Relaxed structures from a DFT study of HBr adsorbed on Mo/N-terminated β-Mo2N(001)

They can include metastable forms and reference structures, such as a clean host or a free molecule. Learned potentials proposed many of the starting structures, and made any amorphous part.

A slab (BrHMo72N36), relaxed in rev-vdW-DF2 with the first 72 atoms held:
110
Lattice="12.0037 0 0 -3.0009 9.0027 0 0 0 27.5" pbc="T T F"
Mo 1.511 1.5 6
Mo 7.512 1.5 6
Mo -1.49 4.501 6
Mo 4.511 4.501 6
Mo 1.51 7.502 6
Mo 7.512 7.502 6
N 0.01 0 6.094
N 6.012 0 6.094
N 3.011 3.001 6.094
N 9.013 3.001 6.094
N 0.01 6.002 6.094
N 6.012 6.002 6.094
Mo 4.511 1.5 6.189
Mo 10.513 1.5 6.189
Mo 1.511 4.501 6.189
Mo 7.512 4.501 6.189
Mo -1.49 7.502 6.189
Mo 4.511 7.502 6.189
Mo 3.011 0 7.997
Mo 9.013 0 7.997
Mo 0.01 3.001 7.997
Mo 6.012 3.001 7.997
Mo 3.011 6.002 7.997
Mo 9.013 6.002 7.997
N 1.511 1.5 8.091
N 7.512 1.5 8.091
N -1.49 4.501 8.091
N 4.511 4.501 8.091
N 1.51 7.502 8.091
N 7.512 7.502 8.091
Mo 0.01 0 8.185
Mo 6.012 0 8.185
Mo 3.011 3.001 8.185
Mo 9.013 3.001 8.185
Mo 0.01 6.002 8.185
Mo 6.012 6.002 8.185
Mo 4.511 1.5 9.993
Mo 10.513 1.5 9.993
Mo 1.511 4.501 9.993
Mo 7.512 4.501 9.993
Mo -1.49 7.502 9.993
Mo 4.511 7.502 9.993
N 3.011 0 10.088
N 9.013 0 10.088
N 0.01 3.001 10.088
N 6.012 3.001 10.088
N 3.011 6.002 10.088
N 9.013 6.002 10.088
Mo 1.511 1.5 10.182
Mo 7.512 1.5 10.182
Mo -1.49 4.501 10.182
Mo 4.511 4.501 10.182
Mo 1.51 7.502 10.182
Mo 7.512 7.502 10.182
Mo 0.01 0 11.99
Mo 6.012 0 11.99
Mo 3.011 3.001 11.99
Mo 9.013 3.001 11.99
Mo 0.01 6.002 11.99
Mo 6.012 6.002 11.99
N 4.511 1.5 12.084
N 10.513 1.5 12.084
N 1.511 4.501 12.084
N 7.512 4.501 12.084
N -1.49 7.502 12.084
N 4.511 7.502 12.084
Mo 3.011 0 12.178
Mo 9.013 0 12.178
Mo 0.01 3.001 12.178
Mo 6.012 3.001 12.178
Mo 3.011 6.002 12.178
Mo 9.013 6.002 12.178
N 0.008 0.002 14.059
N 3.011 3 14.062
N 9.013 2.998 14.06
N 0.01 6.002 14.062
N 6.011 6.005 14.059
N 3.013 9.001 14.06
Mo 1.511 1.5 14.16
Mo 7.518 1.495 14.161
Mo -1.489 4.5 14.156
Mo 4.509 4.504 14.156
Mo 1.51 7.502 14.16
Mo 7.506 7.508 14.161
Mo 4.513 1.502 14.263
Mo 10.519 1.506 14.262
Mo 1.512 4.502 14.266
Mo 7.513 4.503 14.263
Mo -1.492 7.5 14.263
Mo 4.502 7.494 14.265
Mo 3.011 0 15.982
Mo 9.021 0.008 16.028
Mo 0.007 2.994 15.981
Mo 6.009 3.006 15.983
Mo 3.013 6.008 15.983
Mo 9.016 5.997 15.983
Mo 0.025 0.01 16.056
Mo 3.016 2.997 16.061
Mo 9.021 3.018 16.057
Mo 0.006 6.007 16.06
Mo 6.005 5.978 16.056
Mo 2.99 8.994 16.056
N 1.517 1.502 16.329
N 7.491 1.517 16.29
N -1.48 4.5 16.326
N 4.5 4.502 16.33
N 1.504 7.499 16.333
N 7.528 7.48 16.289
Br 9.296 0.284 18.746
H 5.361 8.361 19.403

A slab (BrHMo72N36), relaxed in rev-vdW-DF2 with the first 72 atoms held:
110
Lattice="12.0037 0 0 -3.0009 9.0027 0 0 0 27.5" pbc="T T F"
Mo 1.511 1.5 6
Mo 7.512 1.5 6
Mo -1.49 4.501 6
Mo 4.511 4.501 6
Mo 1.51 7.502 6
Mo 7.512 7.502 6
N 0.01 0 6.094
N 6.012 0 6.094
N 3.011 3.001 6.094
N 9.013 3.001 6.094
N 0.01 6.002 6.094
N 6.012 6.002 6.094
Mo 4.511 1.5 6.189
Mo 10.513 1.5 6.189
Mo 1.511 4.501 6.189
Mo 7.512 4.501 6.189
Mo -1.49 7.502 6.189
Mo 4.511 7.502 6.189
Mo 3.011 0 7.997
Mo 9.013 0 7.997
Mo 0.01 3.001 7.997
Mo 6.012 3.001 7.997
Mo 3.011 6.002 7.997
Mo 9.013 6.002 7.997
N 1.511 1.5 8.091
N 7.512 1.5 8.091
N -1.49 4.501 8.091
N 4.511 4.501 8.091
N 1.51 7.502 8.091
N 7.512 7.502 8.091
Mo 0.01 0 8.185
Mo 6.012 0 8.185
Mo 3.011 3.001 8.185
Mo 9.013 3.001 8.185
Mo 0.01 6.002 8.185
Mo 6.012 6.002 8.185
Mo 4.511 1.5 9.993
Mo 10.513 1.5 9.993
Mo 1.511 4.501 9.993
Mo 7.512 4.501 9.993
Mo -1.49 7.502 9.993
Mo 4.511 7.502 9.993
N 3.011 0 10.088
N 9.013 0 10.088
N 0.01 3.001 10.088
N 6.012 3.001 10.088
N 3.011 6.002 10.088
N 9.013 6.002 10.088
Mo 1.511 1.5 10.182
Mo 7.512 1.5 10.182
Mo -1.49 4.501 10.182
Mo 4.511 4.501 10.182
Mo 1.51 7.502 10.182
Mo 7.512 7.502 10.182
Mo 0.01 0 11.99
Mo 6.012 0 11.99
Mo 3.011 3.001 11.99
Mo 9.013 3.001 11.99
Mo 0.01 6.002 11.99
Mo 6.012 6.002 11.99
N 4.511 1.5 12.084
N 10.513 1.5 12.084
N 1.511 4.501 12.084
N 7.512 4.501 12.084
N -1.49 7.502 12.084
N 4.511 7.502 12.084
Mo 3.011 0 12.178
Mo 9.013 0 12.178
Mo 0.01 3.001 12.178
Mo 6.012 3.001 12.178
Mo 3.011 6.002 12.178
Mo 9.013 6.002 12.178
N 0.008 0.002 14.06
N 3.011 3.001 14.062
N 9.014 2.998 14.059
N 0.01 6.002 14.062
N 6.012 6.004 14.06
N 3.013 9.002 14.059
Mo 1.511 1.501 14.16
Mo 7.518 1.495 14.161
Mo -1.488 4.499 14.156
Mo 4.51 4.503 14.156
Mo 1.51 7.503 14.16
Mo 7.507 7.508 14.161
Mo 4.513 1.503 14.263
Mo 10.523 1.51 14.265
Mo 1.509 4.5 14.266
Mo 7.512 4.501 14.262
Mo -1.492 7.5 14.263
Mo 4.505 7.497 14.262
Mo 3.011 0.001 15.982
Mo 0.008 2.995 15.984
Mo 6.009 3.006 15.983
Mo 3.014 6.008 15.981
Mo 9.016 5.997 15.983
Mo 6.003 8.995 16.028
Mo 0.031 0.009 16.055
Mo 3.015 2.996 16.06
Mo 9.02 3.024 16.056
Mo 0.005 6.006 16.061
Mo 6.003 5.985 16.057
Mo 2.997 8.993 16.056
N 1.517 1.504 16.333
N 7.496 1.523 16.29
N -1.479 4.5 16.33
N 4.501 4.503 16.326
N 1.504 7.501 16.329
N 7.534 7.485 16.289
Br 5.717 8.707 18.743
H 9.646 0.628 19.408

A slab (BrHMo72N36), relaxed in rev-vdW-DF2 with the first 72 atoms held:
110
Lattice="12.0037 0 0 -3.0009 9.0027 0 0 0 27.5" pbc="T T F"
Mo 1.511 1.5 6
Mo 7.512 1.5 6
Mo -1.49 4.501 6
Mo 4.511 4.501 6
Mo 1.51 7.502 6
Mo 7.512 7.502 6
N 0.01 0 6.094
N 6.012 0 6.094
N 3.011 3.001 6.094
N 9.013 3.001 6.094
N 0.01 6.002 6.094
N 6.012 6.002 6.094
Mo 4.511 1.5 6.189
Mo 10.513 1.5 6.189
Mo 1.511 4.501 6.189
Mo 7.512 4.501 6.189
Mo -1.49 7.502 6.189
Mo 4.511 7.502 6.189
Mo 3.011 0 7.997
Mo 9.013 0 7.997
Mo 0.01 3.001 7.997
Mo 6.012 3.001 7.997
Mo 3.011 6.002 7.997
Mo 9.013 6.002 7.997
N 1.511 1.5 8.091
N 7.512 1.5 8.091
N -1.49 4.501 8.091
N 4.511 4.501 8.091
N 1.51 7.502 8.091
N 7.512 7.502 8.091
Mo 0.01 0 8.185
Mo 6.012 0 8.185
Mo 3.011 3.001 8.185
Mo 9.013 3.001 8.185
Mo 0.01 6.002 8.185
Mo 6.012 6.002 8.185
Mo 4.511 1.5 9.993
Mo 10.513 1.5 9.993
Mo 1.511 4.501 9.993
Mo 7.512 4.501 9.993
Mo -1.49 7.502 9.993
Mo 4.511 7.502 9.993
N 3.011 0 10.088
N 9.013 0 10.088
N 0.01 3.001 10.088
N 6.012 3.001 10.088
N 3.011 6.002 10.088
N 9.013 6.002 10.088
Mo 1.511 1.5 10.182
Mo 7.512 1.5 10.182
Mo -1.49 4.501 10.182
Mo 4.511 4.501 10.182
Mo 1.51 7.502 10.182
Mo 7.512 7.502 10.182
Mo 0.01 0 11.99
Mo 6.012 0 11.99
Mo 3.011 3.001 11.99
Mo 9.013 3.001 11.99
Mo 0.01 6.002 11.99
Mo 6.012 6.002 11.99
N 4.511 1.5 12.084
N 10.513 1.5 12.084
N 1.511 4.501 12.084
N 7.512 4.501 12.084
N -1.49 7.502 12.084
N 4.511 7.502 12.084
Mo 3.011 0 12.179
Mo 9.013 0 12.179
Mo 0.01 3.001 12.179
Mo 6.012 3.001 12.179
Mo 3.011 6.002 12.179
Mo 9.013 6.002 12.179
N 0.007 0 14.062
Mo 1.505 1.506 14.146
N 3.015 2.998 14.053
N 9.006 3.002 14.06
Mo -1.485 4.495 14.146
N 0.007 6.001 14.053
N 6.011 6.006 14.061
N 3.015 9.001 14.063
Mo 7.518 1.495 14.164
Mo 10.492 1.482 14.224
Mo 1.521 4.509 14.232
Mo 4.503 4.501 14.162
Mo 1.514 7.493 14.162
Mo 7.507 7.513 14.162
Mo 4.495 1.5 14.269
Mo 7.513 4.506 14.262
Mo -1.474 7.499 14.264
Mo 4.511 7.501 14.27
Mo 9.018 0.01 16.006
Mo 0.034 3.023 16.02
Mo 6.017 3.007 15.988
Mo 3.008 5.994 15.986
Mo 9.012 6.005 15.988
Mo 0.008 8.993 15.99
Mo 6.005 0.022 16.058
Mo 9.01 2.966 16.058
Mo 2.964 3.061 16.074
Mo 0.075 5.962 16.073
Mo 6.035 6.003 16.057
Mo 8.979 8.995 16.059
N 1.53 1.468 16.266
N 7.493 1.496 16.337
N 4.536 4.503 16.302
N 10.484 4.526 16.264
N 1.525 7.516 16.306
N 7.5 7.492 16.338
H 10.53 1.525 16.397
Br 1.367 4.341 18.089

A slab (BrHMo72N36), relaxed in rev-vdW-DF2 with the first 72 atoms held:
110
Lattice="12.0037 0 0 -3.0009 9.0027 0 0 0 27.5" pbc="T T F"
Mo 1.511 1.5 6
Mo 7.512 1.5 6
Mo -1.49 4.501 6
Mo 4.511 4.501 6
Mo 1.51 7.502 6
Mo 7.512 7.502 6
N 0.01 0 6.094
N 6.012 0 6.094
N 3.011 3.001 6.094
N 9.013 3.001 6.094
N 0.01 6.002 6.094
N 6.012 6.002 6.094
Mo 4.511 1.5 6.189
Mo 10.513 1.5 6.189
Mo 1.511 4.501 6.189
Mo 7.512 4.501 6.189
Mo -1.49 7.502 6.189
Mo 4.511 7.502 6.189
Mo 3.011 0 7.997
Mo 9.013 0 7.997
Mo 0.01 3.001 7.997
Mo 6.012 3.001 7.997
Mo 3.011 6.002 7.997
Mo 9.013 6.002 7.997
N 1.511 1.5 8.091
N 7.512 1.5 8.091
N -1.49 4.501 8.091
N 4.511 4.501 8.091
N 1.51 7.502 8.091
N 7.512 7.502 8.091
Mo 0.01 0 8.185
Mo 6.012 0 8.185
Mo 3.011 3.001 8.185
Mo 9.013 3.001 8.185
Mo 0.01 6.002 8.185
Mo 6.012 6.002 8.185
Mo 4.511 1.5 9.993
Mo 10.513 1.5 9.993
Mo 1.511 4.501 9.993
Mo 7.512 4.501 9.993
Mo -1.49 7.502 9.993
Mo 4.511 7.502 9.993
N 3.011 0 10.088
N 9.013 0 10.088
N 0.01 3.001 10.088
N 6.012 3.001 10.088
N 3.011 6.002 10.088
N 9.013 6.002 10.088
Mo 1.511 1.5 10.182
Mo 7.512 1.5 10.182
Mo -1.49 4.501 10.182
Mo 4.511 4.501 10.182
Mo 1.51 7.502 10.182
Mo 7.512 7.502 10.182
Mo 0.01 0 11.99
Mo 6.012 0 11.99
Mo 3.011 3.001 11.99
Mo 9.013 3.001 11.99
Mo 0.01 6.002 11.99
Mo 6.012 6.002 11.99
N 4.511 1.5 12.084
N 10.513 1.5 12.084
N 1.511 4.501 12.084
N 7.512 4.501 12.084
N -1.49 7.502 12.084
N 4.511 7.502 12.084
Mo 3.011 0 12.178
Mo 9.013 0 12.178
Mo 0.01 3.001 12.178
Mo 6.012 3.001 12.178
Mo 3.011 6.002 12.178
Mo 9.013 6.002 12.178
N -2.989 9.001 14.035
N 6.012 0 14.061
Mo 1.5 1.489 14.145
N 3.011 3.001 14.061
N 9.014 3.001 14.064
N 0.01 6.002 14.063
N 6.011 6.003 14.061
Mo 7.523 7.513 14.145
Mo 7.517 1.498 14.163
Mo -1.488 4.499 14.164
Mo 4.511 4.502 14.166
Mo 1.509 7.502 14.163
Mo 4.506 1.496 14.263
Mo 10.514 1.498 14.27
Mo 1.51 4.5 14.264
Mo 7.516 4.507 14.265
Mo -1.492 7.505 14.273
Mo 4.512 7.504 14.263
Mo 3.02 0.003 15.979
Mo 0.013 3.008 15.981
Mo 6.015 2.997 15.978
Mo 3.01 6.005 15.978
Mo 9.01 5.993 15.978
Mo 6.004 8.999 15.982
Mo -0.007 0.017 16.096
Mo 6.008 0 16.058
Mo 3.027 3.02 16.059
Mo 9.013 2.999 16.061
Mo 0.009 6.007 16.059
Mo 5.995 5.983 16.059
N 1.527 1.51 16.273
N 7.51 1.5 16.325
N -1.488 4.501 16.327
N 4.511 4.501 16.341
N 1.512 7.5 16.33
N 7.502 7.487 16.273
Br 11.69 0.327 18.795
H -2.404 8.434 19.522
